Relaxed crystal structures

TaNbO5 (Pnma), relaxed in r2SCAN+rVV10:
{"group": "Pnma", "cell": {"a": 12.256, "b": 5.7, "c": 7.114}, "sites": [["Ta", "4c", 0.1555, 0.25, 0.4683], ["Nb", "4c", 0.4452, 0.25, 0.6504], ["O", "4a", 0, 0, 0], ["O", "4c", 0.0791, 0.25, 0.6924], ["O", "4c", 0.3044, 0.25, 0.5162], ["O", "8d", 0.1193, 0.5118, 0.3334]]}

PaTaO5 (C2/c), relaxed in r2SCAN+rVV10:
{"group": "C2/c", "cell": {"a": 8.852, "b": 6.483, "c": 7.613, "beta": 115.4}, "sites": [["Pa", "4e", 0, 0.4576, 0.25], ["Ta", "4a", 0, 0, 0], ["O", "4e", 0, 0.0791, 0.25], ["O", "8f", 0.0116, 0.2999, 0.9676], ["O", "8f", 0.2464, 0.0244, 0.627]]}

Ta3NbV4O20 (Pm), relaxed in r2SCAN+rVV10:
{"group": "Pm", "cell": {"a": 6.955, "b": 5.543, "c": 11.875, "beta": 90.08}, "sites": [["Ta", "1a", 0, 0, 0], ["Ta", "1a", 0.1827, 0, 0.5009], ["Ta", "1b", 0.4985, 0.5, 0.6173], ["Nb", "1b", 0.6858, 0.5, 0.1175], ["V", "1a", 0.3702, 0, 0.2141], ["V", "1a", 0.8113, 0, 0.7137], ["V", "1b", 0.3106, 0.5, 0.9042], ["V", "1b", 0.8691, 0.5, 0.4051], ["O", "1a", 0.0206, 0, 0.6389], ["O", "1a", 0.1613, 0, 0.1366], ["O", "1a", 0.3126, 0, 0.3556], ["O", "1a", 0.8638, 0, 0.8554], ["O", "1b", 0.3681, 0.5, 0.7636], ["O", "1b", 0.5172, 0.5, 0.9814], ["O", "1b", 0.659, 0.5, 0.4796], ["O", "1b", 0.8167, 0.5, 0.2633], ["O", "2c", 0.1816, 0.2496, 0.9348], ["O", "2c", 0.3399, 0.2501, 0.5597], ["O", "2c", 0.4978, 0.2494, 0.1834], ["O", "2c", 0.6841, 0.2504, 0.6814], ["O", "2c", 0.8398, 0.2501, 0.0589], ["O", "2c", 0.996, 0.2497, 0.4373]]}

TaVO5 (Pnma), relaxed in r2SCAN+rVV10:
{"group": "Pnma", "cell": {"a": 11.871, "b": 5.542, "c": 6.956}, "sites": [["Ta", "4c", 0.0583, 0.25, 0.1577], ["V", "4c", 0.3453, 0.25, 0.9703], ["O", "4a", 0, 0, 0], ["O", "4c", 0.204, 0.25, 0.0257], ["O", "4c", 0.4216, 0.25, 0.1789], ["O", "8d", 0.1234, 0.0003, 0.3426]]}

TaO(AsO4) (Pnma), relaxed in r2SCAN+rVV10:
{"group": "Pnma", "cell": {"a": 11.638, "b": 5.499, "c": 6.855}, "sites": [["Ta", "4c", 0.0587, 0.25, 0.1612], ["As", "4c", 0.3458, 0.25, 0.973], ["O", "4a", 0, 0, 0], ["O", "4c", 0.2043, 0.25, 0.0164], ["O", "4c", 0.4126, 0.25, 0.189], ["O", "8d", 0.1222, 0.0014, 0.3495]]}

TaSbO5 (C2/c), relaxed in r2SCAN+rVV10:
{"group": "C2/c", "cell": {"a": 8.404, "b": 6.181, "c": 7.182, "beta": 114.91}, "sites": [["Ta", "4e", 0, 0.4663, 0.25], ["Sb", "4a", 0, 0, 0], ["O", "4e", 0, 0.125, 0.25], ["O", "8f", 0.0134, 0.3133, 0.9575], ["O", "8f", 0.2484, 0.4676, 0.3662]]}

TaSbO5 (Cc), relaxed in r2SCAN+rVV10:
{"group": "Cc", "cell": {"a": 12.876, "b": 4.787, "c": 5.435, "beta": 103.95}, "sites": [["Ta", "4a", 0, 0.2449, 0], ["Sb", "4a", 0.223, 0.2435, 0.4545], ["O", "4a", 0.0717, 0.0776, 0.3607], ["O", "4a", 0.1646, 0.4237, 0.1113], ["O", "4a", 0.2663, 0.0767, 0.783], ["O", "4a", 0.3662, 0.4047, 0.4901], ["O", "4a", 0.4775, 0.0678, 0.1943]]}

TaVO5 (P212121), relaxed in r2SCAN+rVV10:
{"group": "P2_12_12_1", "cell": {"a": 11.815, "b": 5.467, "c": 6.893}, "sites": [["Ta", "4a", 0.0583, 0.2407, 0.406], ["V", "4a", 0.345, 0.2729, 0.2172], ["O", "4a", 0.9878, 0.0331, 0.2226], ["O", "4a", 0.2039, 0.2333, 0.27], ["O", "4a", 0.4218, 0.2542, 0.427], ["O", "4a", 0.1118, 0.9484, 0.5629], ["O", "4a", 0.1353, 0.4492, 0.6156]]}
